Relaxed point defects in ZnSnP2 (I-42d)

Each is one defect in a periodic cell, named by the atoms that it adds and removes. Nearby atoms may have rearranged, and its site needn't be the most stable one. Unless it was free, the lattice is the bulk crystal's, which may come from another functional.

One P vacancy (P23Sn12Zn12, charge -3), loosely relaxed in r2SCAN+rVV10:
47
Lattice="2.8152 -8.4455 -5.6439 2.8152 8.4455 -5.6439 8.4455 -2.8152 5.6439" pbc="T T T"
Zn 5.659 -2.812 -8.446
Zn 5.672 2.843 -8.29
P 4.253 -4.121 -7.101
P 7.083 -1.507 -7.098
P 4.249 1.454 -7.037
Zn 2.845 -2.857 -5.686
Zn 8.446 -2.803 -5.665
Zn 2.846 2.825 -5.655
Sn 5.682 -0.089 -5.639
Sn 5.342 -5.842 -5.493
Zn 3.104 -8.371 -5.448
P 7.143 -4.257 -4.332
P 12.843 -4.21 -4.264
P 9.78 -1.399 -4.265
P 7.179 1.41 -4.255
P 4.148 4.237 -4.262
P 4.099 -1.437 -4.224
Sn 4.866 -8.049 -3.21
Sn 5.691 -2.862 -2.877
Sn 11.271 -2.846 -2.861
Zn 8.341 -5.674 -2.835
Zn 2.853 0.003 -2.805
Zn 8.464 -0.01 -2.844
Sn 5.633 2.805 -2.82
P 6.951 -7.078 -1.547
P 9.838 -4.379 -1.444
P 1.435 -1.283 -1.38
P 7.024 -1.287 -1.414
P 4.193 1.345 -1.403
P 9.875 1.296 -1.428
P 7.066 4.342 -1.424
P 9.986 -10.058 -1.328
P 4.32 -4.328 -1.349
Sn 8.488 -8.414 -0.104
Zn 5.782 -5.711 -0.047
Sn 8.458 -2.824 -0.021
Sn 2.911 -2.738 0.046
Zn 5.541 -0.021 -0.012
Sn 8.452 2.809 0.025
P 10.074 -7.114 1.437
P 6.923 -4.213 1.423
P 9.991 -1.409 1.399
P 6.886 1.362 1.389
P 4.153 -1.177 1.541
Sn 8.525 -5.631 2.816
Zn 5.61 -2.696 2.835
Sn 8.433 -0.006 2.829

One P vacancy (P23Sn12Zn12, charge -1), loosely relaxed in r2SCAN+rVV10:
47
Lattice="2.8152 -8.4455 -5.6439 2.8152 8.4455 -5.6439 8.4455 -2.8152 5.6439" pbc="T T T"
Zn 5.715 -2.789 -8.445
Zn 5.5 2.974 -8.255
P 4.283 -4.055 -7.108
P 7.123 -1.567 -7.01
P 4.259 1.455 -7.024
Zn 2.861 -2.818 -5.713
Sn 11.224 -0.014 -5.654
Zn 8.414 -2.934 -5.611
Sn 5.7 -0.082 -5.622
Zn 2.856 2.815 -5.643
Sn 5.281 -5.856 -5.535
P 7.061 -4.352 -4.289
P 12.845 -4.207 -4.231
P 9.718 -1.453 -4.236
P 4.103 -1.429 -4.231
P 7.178 1.416 -4.229
P 4.142 4.228 -4.244
Sn 5.294 -8.204 -2.923
Sn 5.684 -2.846 -2.872
Zn 8.412 -5.633 -2.84
Sn 11.267 -2.823 -2.834
Zn 2.899 0.05 -2.834
Zn 8.461 -0.003 -2.831
Sn 5.635 2.806 -2.795
P 9.878 -9.903 -1.447
P 7.045 -6.965 -1.443
P 4.292 -4.336 -1.38
P 9.842 -4.35 -1.429
P 1.5 -1.289 -1.43
P 7.033 -1.281 -1.419
P 4.201 1.346 -1.38
P 9.904 1.286 -1.431
P 7.08 4.349 -1.416
Zn 11.111 5.464 -0.238
Zn 5.716 -5.675 -0.003
Sn 8.46 -2.796 -0.014
Zn 5.581 -0.007 -0.027
Sn 8.479 2.809 -0.016
Sn 2.896 -2.785 0.059
P 10.027 -7.068 1.376
P 6.928 -4.196 1.42
P 9.993 -1.395 1.408
P 6.916 1.415 1.368
P 4.276 -1.284 1.491
Sn 8.496 -5.617 2.798
Zn 5.608 -2.749 2.798
Sn 8.491 0.089 2.791

One Zn vacancy (P24Sn12Zn11, charge -2), relaxed in r2SCAN+rVV10:
47
Lattice="2.8152 -8.4455 -5.6439 2.8152 8.4455 -5.6439 8.4455 -2.8152 5.6439" pbc="T T T"
Zn 5.579 -2.763 -8.531
P 4.228 -4.104 -7.081
P 7.033 -1.52 -7.076
P 4.222 1.514 -7.062
Zn 8.449 -2.806 -5.662
Sn 5.563 -5.667 -5.608
Sn 5.625 -0.009 -5.643
P 3.997 -7.189 -4.374
P 7.147 -4.221 -4.252
P 12.89 -4.08 -4.346
P 4.081 -1.412 -4.22
P 9.743 -1.415 -4.231
P 7.156 1.41 -4.223
P 4.109 4.23 -4.239
Sn 5.595 -8.395 -2.875
Zn 2.87 -5.711 -2.892
Sn 11.297 -2.866 -2.86
Zn 8.437 -5.632 -2.831
Sn 5.628 -2.827 -2.826
Zn 2.751 -0.049 -2.763
Zn 8.464 -0.001 -2.821
Sn 5.624 2.826 -2.809
P 7.039 -6.927 -1.406
P 4.22 -4.368 -1.423
P 9.845 -4.342 -1.409
P 7.038 -1.292 -1.408
P 4.201 1.294 -1.409
P 9.853 1.303 -1.407
P 7.06 4.338 -1.402
P 9.977 -10.06 -1.288
P 1.307 -1.227 -1.289
Sn 8.48 -8.496 -0.052
Zn 11.26 -5.656 -0.01
Zn 5.65 -5.623 0.007
Sn 2.803 -2.784 -0.043
Sn 8.449 -2.815 0.018
Zn 5.618 0.004 0.001
Zn 11.262 -0.001 -0.005
Sn 8.506 2.86 0.058
P 9.974 -7.067 1.407
P 6.934 -4.232 1.441
P 4.352 -1.416 1.43
P 9.968 -1.397 1.434
P 6.923 1.415 1.398
Sn 8.518 -5.614 2.858
Zn 5.693 -2.764 2.882
Sn 8.385 -0.03 2.861

One Sn vacancy (P24Sn11Zn12, charge -4), loosely relaxed in r2SCAN+rVV10:
47
Lattice="2.8152 -8.4455 -5.6439 2.8152 8.4455 -5.6439 8.4455 -2.8152 5.6439" pbc="T T T"
Zn 5.639 -0.011 -11.266
Zn 5.765 -2.742 -8.369
Sn 8.358 -0.11 -8.372
Zn 5.522 2.738 -8.365
P 4.234 -4.091 -7.04
P 6.876 -1.337 -6.859
P 4.379 1.353 -6.855
Zn 8.352 -2.751 -5.741
Zn 2.902 2.771 -5.743
Sn 5.643 -5.647 -5.636
Zn 2.882 -2.713 -5.562
Sn 11.233 0.006 -5.624
Zn 8.365 2.696 -5.565
Sn 5.64 5.591 -5.642
P 4.298 -1.241 -4.422
P 6.945 1.226 -4.428
P 4.11 -7.045 -4.201
P 7.14 -4.198 -4.225
P 12.793 -4.211 -4.175
P 9.711 -1.429 -4.239
P 4.095 4.213 -4.214
Sn 5.501 -2.751 -2.912
Zn 2.908 -0.104 -2.924
Zn 8.363 0.099 -2.943
Sn 5.737 2.739 -2.935
Zn 8.437 -5.612 -2.825
Sn 11.264 2.807 -2.824
Zn 8.433 5.614 -2.833
Sn 11.339 -2.678 -2.732
P 7.034 -1.305 -1.463
P 9.85 -9.968 -1.41
P 7.028 -6.931 -1.43
P 4.234 -4.372 -1.408
P 9.875 -4.329 -1.429
P 1.43 -1.286 -1.418
P 4.23 1.303 -1.45
P 9.83 1.286 -1.419
P 7.013 4.344 -1.401
Sn 8.439 -2.813 -0.029
Zn 5.632 -0.011 -0.048
Sn 8.464 2.857 0.007
P 9.996 -7.032 1.408
P 6.911 -4.248 1.389
P 4.339 -1.395 1.404
P 9.991 -1.413 1.398
P 6.925 1.402 1.4
Sn 8.478 0 2.821

One interstitial Sn atom (P24Sn13Zn12, charge +4), loosely relaxed in r2SCAN+rVV10:
49
Lattice="2.8152 -8.4455 -5.6439 2.8152 8.4455 -5.6439 8.4455 -2.8152 5.6439" pbc="T T T"
Sn 8.427 -0.02 -8.459
Zn 5.653 -2.773 -8.43
P 4.326 -4.112 -7.025
P 7.014 -1.49 -7.023
P 4.227 1.575 -7.037
Zn 2.842 -2.894 -5.688
Zn 8.435 2.752 -5.677
Zn 2.84 -8.4 -5.616
Sn 5.663 -5.689 -5.625
Zn 8.406 -2.734 -5.632
Sn 5.62 0.034 -5.644
Sn 11.245 -0.004 -5.623
Zn 2.988 2.916 -5.63
P 7.177 -4.219 -4.279
P 4.046 -1.407 -4.318
P 4.123 -7.04 -4.216
P 9.736 -1.412 -4.211
P 7.117 1.447 -4.23
P 4.12 4.298 -4.178
P 12.87 -4.109 -4.126
Sn 5.466 -2.951 -2.999
Zn 8.441 0.038 -2.975
Zn 2.848 -5.653 -2.812
Zn 8.291 -5.571 -2.759
Sn 11.268 -2.757 -2.779
Sn 5.648 2.873 -2.815
Zn 2.934 -0.122 -2.74
P 9.925 -4.461 -1.496
P 6.978 -1.496 -1.459
P 4.247 1.303 -1.455
P 9.804 -10.029 -1.354
P 7.031 -6.959 -1.41
P 4.214 -4.361 -1.384
P 1.397 -1.259 -1.387
P 9.891 1.512 -1.387
P 6.98 4.464 -1.416
Sn 8.379 -3.154 -0.051
Sn 8.441 -0.018 -0.112
Sn 2.831 -2.8 0.002
Zn 5.455 -0.092 -0.049
Sn 8.492 3.164 0.033
P 10.039 -7.091 1.382
P 9.86 -1.457 1.367
P 7.034 1.415 1.377
P 6.839 -4.338 1.466
P 4.34 -1.43 1.451
Sn 8.616 -5.573 2.693
Zn 5.645 -2.812 2.815
Sn 8.45 -0.021 3.073

One interstitial Sn atom (P24Sn13Zn12, charge +2), loosely relaxed in r2SCAN+rVV10:
49
Lattice="2.8152 -8.4455 -5.6439 2.8152 8.4455 -5.6439 8.4455 -2.8152 5.6439" pbc="T T T"
Zn 5.823 -2.647 -8.296
P 4.347 1.447 -7.171
P 4.205 -4.168 -7.031
P 7.148 -1.408 -6.953
Zn 2.953 2.661 -5.874
Sn 5.669 -5.654 -5.635
Zn 8.422 -2.791 -5.565
Sn 5.645 0.02 -5.592
Sn 11.208 0.015 -5.565
Zn 2.868 8.407 -5.592
P 12.735 -4.231 -4.271
P 4.182 4.257 -4.305
P 4.113 -7.033 -4.23
P 7.181 -4.247 -4.217
P 4.113 -1.429 -4.243
P 9.709 -1.407 -4.172
P 7.182 1.435 -4.219
Zn 2.872 -5.582 -2.862
Sn 5.582 2.763 -2.851
Sn 5.683 -8.374 -2.817
Zn 8.487 -5.647 -2.824
Sn 5.65 -2.826 -2.832
Sn 11.237 -2.838 -2.814
Zn 2.839 -0.032 -2.839
Zn 8.392 -0.022 -2.813
P 6.827 4.489 -1.556
P 9.786 1.343 -1.465
P 7.081 -6.882 -1.386
P 9.857 -4.357 -1.401
P 4.246 -4.343 -1.416
P 1.414 -1.261 -1.418
P 7.023 -1.293 -1.403
P 4.215 1.256 -1.422
P 9.677 -10.16 -1.22
Sn 8.213 2.998 -0.214
Sn 2.898 -2.739 -0.062
Zn 5.645 -5.615 -0.005
Zn 11.261 -5.621 -0.005
Sn 8.421 -2.837 -0.025
Zn 5.651 0.017 -0.018
P 9.987 -7.03 1.417
P 6.909 -4.22 1.417
P 9.946 -1.445 1.43
P 4.366 -1.344 1.406
P 6.953 1.373 1.418
Sn 9.976 1.398 1.419
Sn 8.47 -5.602 2.808
Zn 5.589 -2.818 2.755
Sn 8.234 -0.247 3.03

Sn in place of one Zn atom (P24Sn13Zn11, charge +2), loosely relaxed in r2SCAN+rVV10:
48
Lattice="2.8152 -8.4455 -5.6439 2.8152 8.4455 -5.6439 8.4455 -2.8152 5.6439" pbc="T T T"
Zn 5.682 -2.85 -8.443
Sn 8.484 -0.046 -8.417
Zn 5.579 2.845 -8.43
P 4.219 -4.082 -7.045
P 7.025 -1.534 -7.041
P 4.225 1.526 -7.042
Sn 5.688 -5.58 -5.683
Zn 8.433 2.804 -5.664
Zn 8.437 -2.821 -5.648
Sn 5.63 0.002 -5.629
Sn 11.222 0.039 -5.6
Sn 5.668 5.58 -5.602
P 4.179 -6.96 -4.16
P 12.708 -4.3 -4.157
P 7.168 -4.207 -4.214
P 4.097 -1.412 -4.236
P 9.707 -1.413 -4.241
P 7.167 1.412 -4.239
P 4.09 4.204 -4.238
Zn 2.858 0.048 -2.862
Sn 11.203 2.778 -2.868
Zn 8.404 5.567 -2.862
Zn 8.451 -5.618 -2.83
Sn 5.63 -2.799 -2.821
Sn 11.208 -2.77 -2.778
Zn 8.426 -0.003 -2.835
Sn 5.632 2.802 -2.837
P 9.776 -9.905 -1.497
P 1.482 -1.357 -1.49
P 7.048 -6.901 -1.418
P 4.225 -4.349 -1.424
P 9.837 -4.347 -1.405
P 7.038 -1.28 -1.411
P 4.231 1.282 -1.408
P 9.844 1.263 -1.416
P 7.016 4.345 -1.413
Sn 8.393 2.773 -0.053
Zn 11.258 -5.606 -0.006
Sn 8.434 -2.81 -0.006
Zn 5.64 -0.003 -0.013
Zn 11.261 -0.003 -0.012
Sn 11.258 5.63 0
P 9.989 -7.025 1.406
P 6.899 -4.23 1.385
P 4.359 -1.4 1.407
P 9.981 -1.41 1.396
P 6.896 1.405 1.413
Sn 8.497 0.044 2.77
